Relaxed structures from a DFT study of the reaction B-C + NH3 → B-NH2 + H-C of one molecule with one B-C bond in amorphous SiBCN with 8% H (modelled as Si28B24N54C8H10)

They can include metastable forms, forms that only their symmetry keeps from distorting, and reference structures, such as a clean host or a free molecule. Many lattices were held, and may come from another functional. Learned potentials proposed many of the starting structures, and made any amorphous part.

A cell of the film after the reaction (24 B, 8 C, 13 H, 55 N and 28 Si atoms), relaxed in r2SCAN+rVV10:
128
Lattice="10.8446 0.0363 -0.2325 0.0377 11.1321 0.0623 -0.2344 0.0622 10.9848" pbc="T T T"
N 9.245 9.047 -0.051
N 6.244 0.442 0.058
H 8.689 0.983 0.125
N 4.577 4.13 0.055
N 8.146 6.824 0.154
Si 3.385 2.872 0.331
B 2.146 7.204 0.277
N 4.086 1.316 0.356
N 8.338 1.855 0.511
C 7.337 4.109 0.487
N 3.556 7.632 0.508
H 0.166 7.802 0.641
B 5.82 4.604 0.806
N 1.124 8.013 0.913
H 9.281 9.192 0.954
C 1.328 11.077 0.987
B 6.159 9.039 1.273
Si 5.223 0.383 1.434
Si 7.328 6.731 1.635
N 5.777 5.785 1.678
N 5.034 9.821 1.769
N 2.612 2.64 1.949
B 8.088 4.295 1.948
Si 1.198 9.448 1.903
Si 1.596 1.267 2.076
Si 7.751 1.665 2.131
Si 3.9 8.506 2.065
N 6.973 8.319 2.234
N 8.591 0.262 2.536
N 8.245 5.628 2.527
N 6.1 1.192 2.633
H 2.763 5.167 2.7
N 8.365 3.16 2.842
N 2.629 9.313 2.815
N 10.804 9.693 2.835
H 8.032 10.639 2.926
Si 10.121 0.111 3.207
N 0.359 1.459 3.249
N 3.546 4.741 3.195
Si 4.906 5.755 3.174
N 4.397 7.385 3.332
Si 3.281 3.094 3.538
B 6.72 8.339 3.679
Si 7.668 5.76 4.115
Si 5.344 0.891 4.205
B 2.796 9.968 4.15
C 3.603 0.132 4.4
B 0.645 2.318 4.41
N 6.048 5.107 4.369
N 4.698 2.569 4.452
N 7.418 7.395 4.476
N 5.72 9.023 4.519
Si 8.76 3.313 4.557
B 4.638 8.09 4.606
N 2.033 2.645 4.684
Si 0.062 9.253 4.798
H 10.426 6.994 4.888
N 8.908 5.002 4.97
C 9.998 10.877 5.022
N 10.399 2.718 5.177
N 10.096 7.914 5.163
N 7.294 2.808 5.291
Si 5.777 3.663 5.28
C 1.814 9.124 5.267
N 6.701 11.101 5.3
H 7.003 7.417 5.408
H 2.631 4.066 5.642
Si 2.774 1.329 5.692
B 6.122 9.805 5.654
N 3.95 7.89 5.837
Si 8.397 10.845 5.829
B 2.497 7.88 5.977
H 7.362 2.172 6.074
N 2.888 4.893 6.186
B 9.094 7.956 6.165
N 1.398 0.39 6.274
Si 10.558 0.984 6.305
B 8.917 5.317 6.367
B 2.045 10.188 6.362
N 8.488 9.238 6.558
Si 10.673 3.569 6.941
N 5.095 3.838 6.92
B 1.829 5.581 6.894
N 8.731 6.666 6.865
N 8.841 0.914 6.956
N 2.079 7.007 7.134
N 5.955 9.293 7.085
N 9.092 4.119 7.2
B 3.89 4.653 7.192
Si 4.353 8.771 7.286
N 3.156 10.017 7.269
B 4.902 2.475 7.444
H 5.702 0.64 7.5
C 3.393 1.841 7.473
N 6.047 1.593 7.607
N 0.887 4.79 7.731
N 0.285 2.094 7.869
Si 7.524 9.277 7.936
Si 7.688 1.309 8.202
B 8.281 6.656 8.225
B 3.127 6.787 8.17
Si 3.3 0.156 8.277
B 8.356 4.053 8.439
Si 1.818 2.082 8.622
C 3.47 5.287 8.642
N 3.943 7.866 8.672
N 8.005 5.383 8.896
N 8.077 7.942 8.896
N 7.5 10.743 8.903
N 7.995 2.811 9.158
N 1.918 0.453 9.319
Si 1.832 4.837 9.295
N 4.644 11.053 9.326
B 4.421 5.106 9.884
Si 6.146 10.449 9.924
N 1.979 3.204 9.97
N 5.479 6.106 9.999
Si 4.592 7.629 10.246
Si 7.116 5.625 10.302
B 8.371 8.005 10.344
B 4.742 0.802 10.379
H 6.66 8.191 10.363
H 9.296 9.914 10.394
N 1.409 6.083 10.475
B 1.552 0.189 10.588
B 7.692 2.935 10.627
H 0.4 6.038 10.643
C 5.885 8.831 10.711

A cell of the film after the reaction (24 B, 8 C, 13 H, 55 N and 28 Si atoms), relaxed in r2SCAN+rVV10:
128
Lattice="10.8446 0.0363 -0.2325 0.0377 11.1321 0.0623 -0.2344 0.0622 10.9848" pbc="T T T"
N 6.339 0.593 -0.021
H 8.91 1.038 0.242
N 7.99 6.88 0.162
B 2.149 7.218 0.236
N 4.141 1.4 0.281
N 4.411 4.238 0.265
Si 3.306 2.86 0.474
C 7.29 4.073 0.546
N 3.573 7.68 0.481
N 8.514 1.896 0.617
H 0.146 7.68 0.716
B 5.729 4.63 0.915
N 1.099 8.011 0.863
C 1.552 11.04 1.185
Si 5.233 0.434 1.263
B 6.191 9.073 1.265
Si 7.267 6.749 1.692
N 5.033 9.859 1.685
N 5.751 5.786 1.782
Si 1.192 9.4 1.916
B 8.048 4.3 2.004
Si 3.924 8.525 2.046
N 2.696 2.564 2.104
Si 7.747 1.658 2.156
N 6.94 8.343 2.271
Si 1.95 1.031 2.487
N 8.571 0.254 2.563
N 6.05 1.204 2.574
N 8.227 5.65 2.555
N 10.794 9.641 2.845
N 8.328 3.175 2.889
H 2.709 5.237 2.85
N 2.604 9.17 2.864
H 8.027 10.626 2.968
Si 10.124 0.077 3.197
N 0.433 1.367 3.345
N 3.492 4.804 3.339
Si 4.881 5.771 3.265
N 4.417 7.41 3.342
Si 3.26 3.152 3.641
B 6.658 8.37 3.704
Si 5.276 0.923 4.122
B 2.695 9.865 4.149
C 3.358 0.198 4.217
Si 7.657 5.784 4.16
B 0.612 2.297 4.438
N 6.039 5.109 4.435
N 4.687 2.574 4.529
N 7.335 7.415 4.514
N 5.649 9.096 4.51
Si 8.766 3.336 4.577
B 4.604 8.121 4.607
N 1.985 2.688 4.76
Si 0 9.198 4.805
N 8.91 5.028 5.014
H 10.395 6.948 4.98
C 9.928 10.814 4.999
N 10.364 2.693 5.209
N 10.04 7.871 5.209
N 7.329 2.817 5.321
Si 5.811 3.648 5.322
C 1.762 9.054 5.301
N 6.609 11.169 5.311
H 6.912 7.433 5.443
Si 2.603 1.295 5.708
B 6.027 9.874 5.653
H 2.787 3.97 5.793
N 3.929 7.892 5.839
Si 8.356 10.795 5.825
B 2.482 7.823 6.001
H 7.475 2.376 6.225
B 9.038 7.928 6.213
N 1.283 0.301 6.27
Si 10.492 0.904 6.313
N 3.04 4.817 6.304
B 8.921 5.313 6.423
B 1.964 10.123 6.405
N 8.411 9.198 6.585
H 6.241 1.119 6.684
B 1.92 5.49 6.94
N 8.702 6.65 6.937
N 8.877 0.792 6.987
Si 10.664 3.505 6.955
N 5.259 3.86 7.036
N 5.868 9.382 7.054
N 2.131 6.931 7.167
N 9.106 4.119 7.254
B 4.023 4.641 7.334
Si 4.31 8.785 7.288
N 3.079 9.991 7.31
C 3.049 1.739 7.47
N 6.424 1.661 7.541
H 3.86 2.422 7.588
N 0.934 4.698 7.718
N 0.153 2.021 7.935
B 5.655 2.77 7.907
Si 7.393 9.278 7.921
B 3.167 6.76 8.219
Si 7.867 1.182 8.318
B 8.137 6.618 8.256
Si 3.266 0.12 8.351
B 8.396 4.022 8.504
Si 1.639 1.963 8.744
C 3.48 5.265 8.749
N 4.009 7.844 8.679
N 7.936 5.332 8.943
N 7.655 7.859 8.86
N 7.558 10.663 8.966
N 5.159 2.655 9.347
N 8.12 2.766 9.255
Si 1.815 4.785 9.319
N 4.704 11.157 9.265
N 1.884 0.367 9.439
H 4.276 3.158 9.392
Si 6.132 10.52 9.935
N 1.938 3.168 10.027
H 5.767 3.155 10.003
B 4.9 1.225 10.137
B 4.317 5.168 10.073
N 5.443 6.076 10.123
B 7.281 7.955 10.245
Si 4.671 7.668 10.264
Si 7.086 5.567 10.379
N 1.405 6.087 10.449
H 0.391 6.086 10.585
B 7.817 2.92 10.714
C 6.092 8.842 10.699
B 1.666 0.153 10.764

A cell of the film with the gas or its products, at a minimum along the reaction's path (24 B, 8 C, 13 H, 55 N and 28 Si atoms), relaxed in r2SCAN+rVV10:
128
Lattice="10.8446 0.0363 -0.2325 0.0377 11.1321 0.0623 -0.2344 0.0622 10.9848" pbc="T T T"
N 6.214 0.466 0.035
N 4.53 4.102 0.071
N 7.985 6.854 0.133
H 8.691 0.968 0.154
H 0.453 3.487 0.183
B 2.155 7.242 0.237
N 4.039 1.284 0.349
Si 3.355 2.845 0.336
N 8.321 1.837 0.532
N 10.583 3.977 0.522
C 7.281 4.069 0.522
N 3.575 7.694 0.466
H 0.157 7.723 0.7
B 5.759 4.585 0.825
H 10.021 3.223 0.92
N 1.109 8.044 0.876
C 1.26 11.097 0.986
B 6.192 9.032 1.265
Si 5.207 0.383 1.419
H 0.225 4.4 1.524
Si 7.238 6.705 1.649
N 5.707 5.751 1.71
N 5.049 9.814 1.722
Si 1.165 9.464 1.9
N 2.589 2.623 1.959
B 8.041 4.286 1.969
Si 3.893 8.529 2.044
Si 1.526 1.287 2.065
Si 7.72 1.659 2.151
N 6.939 8.292 2.254
N 8.195 5.627 2.531
N 8.554 0.259 2.564
N 6.061 1.204 2.622
H 2.704 5.171 2.74
N 2.621 9.349 2.787
N 10.784 9.686 2.847
N 8.339 3.157 2.862
H 8.001 10.621 2.927
Si 10.088 0.095 3.217
N 3.486 4.74 3.233
Si 4.848 5.751 3.202
N 0.317 1.458 3.263
N 4.351 7.391 3.32
Si 3.247 3.086 3.554
B 6.686 8.34 3.689
Si 7.63 5.772 4.131
B 2.776 9.972 4.146
Si 5.316 0.901 4.199
C 3.591 0.122 4.428
B 0.612 2.313 4.427
N 6.006 5.118 4.395
N 4.673 2.574 4.453
N 7.377 7.405 4.501
N 5.676 9.049 4.483
Si 8.731 3.323 4.58
B 4.601 8.105 4.584
N 2.004 2.628 4.699
Si 0.036 9.242 4.807
H 10.402 6.993 4.947
N 8.871 5.017 4.994
C 9.974 10.864 5.035
N 10.37 2.729 5.187
N 10.066 7.916 5.203
N 7.265 2.82 5.311
Si 5.746 3.664 5.295
C 1.79 9.112 5.257
N 6.692 11.123 5.259
H 6.959 7.43 5.431
B 6.054 9.858 5.604
Si 2.746 1.306 5.703
H 2.607 4.059 5.655
N 3.929 7.894 5.819
Si 8.37 10.843 5.831
B 2.48 7.874 5.975
H 7.325 2.164 6.077
N 2.87 4.888 6.193
B 9.06 7.961 6.204
N 1.362 0.379 6.277
Si 10.526 0.977 6.316
B 8.897 5.328 6.397
B 1.994 10.168 6.367
N 8.443 9.238 6.587
N 5.064 3.815 6.933
B 1.821 5.583 6.907
N 8.709 6.674 6.909
N 8.81 0.918 6.955
Si 10.651 3.572 6.952
N 5.863 9.402 7.023
N 9.074 4.123 7.223
B 3.869 4.638 7.202
N 2.096 7.007 7.152
Si 4.313 8.782 7.264
N 3.071 9.977 7.303
H 5.671 0.614 7.509
C 3.369 1.809 7.486
B 4.872 2.45 7.452
N 6.014 1.569 7.617
N 0.869 4.797 7.734
N 0.262 2.093 7.872
Si 7.389 9.303 7.89
Si 7.661 1.298 8.209
B 8.143 6.645 8.229
B 3.158 6.78 8.176
Si 3.259 0.122 8.296
B 8.322 4.043 8.453
Si 1.796 2.071 8.62
C 3.458 5.274 8.647
N 4.015 7.846 8.657
N 7.673 7.894 8.845
N 7.916 5.36 8.893
N 7.472 10.738 8.9
N 7.963 2.793 9.173
N 1.879 0.448 9.327
Si 1.816 4.848 9.293
N 4.6 10.979 9.347
B 4.38 5.077 9.9
Si 6.142 10.447 9.934
N 1.957 3.201 9.966
N 5.445 6.051 10.046
Si 4.667 7.628 10.239
B 7.284 7.937 10.229
Si 7.088 5.548 10.337
B 4.695 0.77 10.369
N 1.421 6.099 10.474
B 1.494 0.192 10.589
B 7.653 2.907 10.642
H 0.419 6.017 10.678
C 6.089 8.799 10.698

A cell of the film with the gas or its products, at a minimum along the reaction's path (24 B, 8 C, 13 H, 55 N and 28 Si atoms), relaxed in r2SCAN+rVV10:
128
Lattice="10.8446 0.0363 -0.2325 0.0377 11.1321 0.0623 -0.2344 0.0622 10.9848" pbc="T T T"
N 6.24 0.439 0.013
H 8.707 0.969 0.141
N 4.558 4.085 0.086
N 8.009 6.829 0.103
B 2.151 7.225 0.215
N 4.071 1.273 0.33
Si 3.368 2.83 0.366
N 8.339 1.845 0.503
C 7.317 4.064 0.477
H 10.02 5.05 0.473
N 3.575 7.646 0.464
H 10.11 3.392 0.729
H 0.147 7.694 0.701
B 5.822 4.523 0.847
N 1.102 8.018 0.852
C 1.463 11.052 1.081
N 9.921 4.303 1.165
B 6.197 9.008 1.248
Si 5.236 0.36 1.394
Si 7.29 6.68 1.643
N 5.772 5.705 1.711
N 5.045 9.79 1.701
B 8.405 4.306 1.83
H 10.625 4.465 1.888
Si 1.188 9.422 1.891
N 2.676 2.593 2.006
Si 3.914 8.479 2.037
Si 7.76 1.684 2.145
N 6.951 8.277 2.233
Si 1.86 1.091 2.33
N 8.604 0.271 2.517
N 8.303 5.673 2.519
N 6.086 1.189 2.595
H 2.732 5.214 2.814
N 2.614 9.211 2.819
N 10.799 9.67 2.829
H 8.081 10.576 2.766
N 8.386 3.14 2.872
Si 10.13 0.101 3.189
Si 4.908 5.722 3.198
N 0.423 1.408 3.292
N 3.52 4.758 3.269
N 4.404 7.355 3.307
Si 3.285 3.108 3.57
B 6.685 8.313 3.67
Si 7.676 5.74 4.088
B 2.735 9.898 4.123
Si 5.332 0.902 4.155
C 3.474 0.16 4.266
B 0.643 2.29 4.429
N 6.054 5.079 4.386
N 4.697 2.549 4.465
N 7.364 7.369 4.481
N 5.67 9.028 4.475
Si 8.748 3.294 4.56
B 4.608 8.072 4.575
N 2.026 2.66 4.714
Si 0.019 9.229 4.787
H 10.385 6.975 4.908
N 8.906 4.99 4.978
C 9.965 10.854 5.008
N 10.391 2.691 5.2
N 10.052 7.898 5.167
N 6.653 11.116 5.246
N 7.293 2.793 5.318
Si 5.784 3.641 5.301
C 1.773 9.095 5.265
H 6.93 7.371 5.403
B 6.051 9.834 5.593
Si 2.724 1.326 5.705
H 2.62 4.053 5.661
N 3.915 7.876 5.804
Si 8.359 10.832 5.798
B 2.467 7.853 5.976
H 7.374 2.147 6.088
N 2.885 4.879 6.205
B 9.045 7.943 6.166
N 1.355 0.376 6.262
Si 10.514 0.97 6.295
B 8.915 5.31 6.374
B 1.988 10.17 6.356
N 8.427 9.222 6.549
N 8.798 0.897 6.931
Si 10.662 3.541 6.948
N 5.08 3.799 6.933
B 1.828 5.564 6.912
N 8.711 6.658 6.882
N 5.861 9.375 7.01
N 9.09 4.111 7.209
B 3.886 4.624 7.207
N 2.086 6.991 7.154
Si 4.307 8.767 7.251
N 3.095 9.994 7.261
H 5.661 0.595 7.513
C 3.364 1.799 7.486
B 4.874 2.436 7.451
N 6.009 1.548 7.616
N 0.876 4.769 7.735
N 0.252 2.064 7.892
Si 7.391 9.283 7.865
Si 7.659 1.273 8.19
B 8.149 6.631 8.2
B 3.15 6.763 8.181
Si 3.262 0.113 8.297
B 8.32 4.026 8.421
N 3.993 7.845 8.65
Si 1.778 2.043 8.66
C 3.466 5.253 8.652
N 7.684 7.878 8.821
N 7.93 5.347 8.873
N 7.479 10.712 8.878
N 7.966 2.775 9.139
Si 1.827 4.809 9.285
N 4.612 10.956 9.333
N 1.904 0.429 9.361
B 4.388 5.06 9.914
Si 6.153 10.418 9.915
N 1.952 3.19 9.997
N 5.441 6.053 10.018
Si 4.665 7.613 10.223
B 7.296 7.916 10.207
B 4.717 0.753 10.35
Si 7.062 5.537 10.3
H 0.389 6.301 10.273
N 1.393 6.136 10.381
B 7.644 2.894 10.601
B 1.619 0.182 10.667
C 6.095 8.772 10.68

A cell of the film after the reaction (24 B, 8 C, 13 H, 55 N and 28 Si atoms), relaxed in r2SCAN+rVV10:
128
Lattice="10.8446 0.0363 -0.2325 0.0377 11.1321 0.0623 -0.2344 0.0622 10.9848" pbc="T T T"
N 6.305 0.506 0.05
N 9.982 3.631 -0.003
N 4.398 4.226 0.148
H 8.536 0.725 0.173
N 7.959 6.765 0.157
B 2.18 7.271 0.23
N 4.131 1.365 0.348
Si 3.328 2.875 0.344
H 6.912 3.097 0.253
N 3.592 7.719 0.476
N 8.681 1.644 0.582
C 7.02 4.082 0.712
H 0.186 7.701 0.783
B 5.595 4.749 0.913
N 1.137 8.056 0.887
H 10.285 3.682 0.961
C 1.271 11.1 0.962
B 6.24 9.056 1.287
Si 5.271 0.423 1.429
Si 7.203 6.729 1.679
N 5.091 9.847 1.714
N 5.612 5.929 1.752
Si 1.196 9.482 1.901
Si 1.488 1.305 2.025
N 2.559 2.634 1.954
B 7.933 4.262 2.028
Si 7.849 1.628 2.112
Si 3.924 8.572 2.054
N 6.985 8.326 2.281
N 8.128 5.615 2.549
N 6.135 1.235 2.624
N 8.523 0.208 2.694
H 2.712 5.161 2.695
N 2.658 9.417 2.774
N 8.374 3.144 2.853
N -0.022 9.627 3.088
Si 10.104 0.058 3.241
N 3.482 4.758 3.23
N 0.327 1.435 3.263
Si 4.812 5.821 3.265
H 7.922 10.806 3.34
N 4.326 7.461 3.376
Si 3.254 3.096 3.55
B 6.735 8.374 3.715
B 2.834 9.996 4.149
Si 5.374 0.926 4.192
Si 7.619 5.789 4.156
C 3.667 0.127 4.446
B 0.636 2.299 4.422
N 4.693 2.594 4.445
N 5.991 5.152 4.421
N 7.413 7.427 4.529
N 5.725 9.086 4.508
Si 8.752 3.317 4.567
B 4.638 8.159 4.62
N 2.03 2.612 4.701
Si 0.1 9.214 4.822
N 8.867 5.015 4.991
H 10.452 6.965 4.973
C 10.045 10.827 5.061
N 10.399 2.744 5.163
N 10.131 7.89 5.243
N 7.284 2.826 5.312
Si 5.765 3.678 5.294
C 1.863 9.108 5.259
N 6.775 11.125 5.295
H 6.997 7.464 5.46
B 6.115 9.876 5.638
Si 2.816 1.309 5.705
H 2.65 4.059 5.652
N 4 7.9 5.862
Si 8.447 10.808 5.87
B 2.55 7.878 5.988
H 7.33 2.179 6.089
N 2.92 4.889 6.185
B 9.12 7.933 6.245
N 1.441 0.366 6.284
Si 10.606 0.937 6.329
B 8.929 5.314 6.393
B 2.074 10.161 6.376
N 8.514 9.208 6.638
N 5.114 3.822 6.94
B 1.87 5.59 6.896
N 8.744 6.64 6.945
N 8.903 0.875 6.972
Si -0.13 3.523 7.129
N 5.931 9.4 7.058
N 9.142 4.118 7.206
B 3.911 4.634 7.202
N 2.147 7.01 7.153
Si 4.378 8.781 7.299
N 3.141 9.978 7.327
C 3.453 1.81 7.495
B 4.959 2.463 7.483
H 5.775 0.659 7.617
N 6.129 1.614 7.696
N 0.901 4.806 7.705
N 0.347 2.095 7.826
Si 7.448 9.267 7.93
Si 7.791 1.265 8.242
B 3.199 6.779 8.183
Si 3.332 0.13 8.312
B 8.164 6.579 8.262
B 8.465 3.983 8.455
Si 1.859 2.078 8.613
C 3.484 5.268 8.636
N 4.059 7.839 8.681
N 7.951 5.263 8.936
N 7.699 7.832 8.873
N 7.55 10.71 8.935
N 8.344 2.671 9.171
N 1.94 0.458 9.326
Si 1.834 4.849 9.271
N 4.673 11.009 9.376
N 1.977 3.211 9.948
B 4.344 5.095 9.924
Si 6.206 10.453 9.966
N 5.443 6.03 10.083
Si 4.695 7.632 10.268
B 7.303 7.872 10.254
B 4.783 0.831 10.376
H 9.991 4.514 10.447
Si 7.056 5.437 10.377
N 1.426 6.176 10.388
H 0.412 6.309 10.358
B 1.516 0.194 10.573
B 8.833 2.682 10.567
C 6.14 8.79 10.72
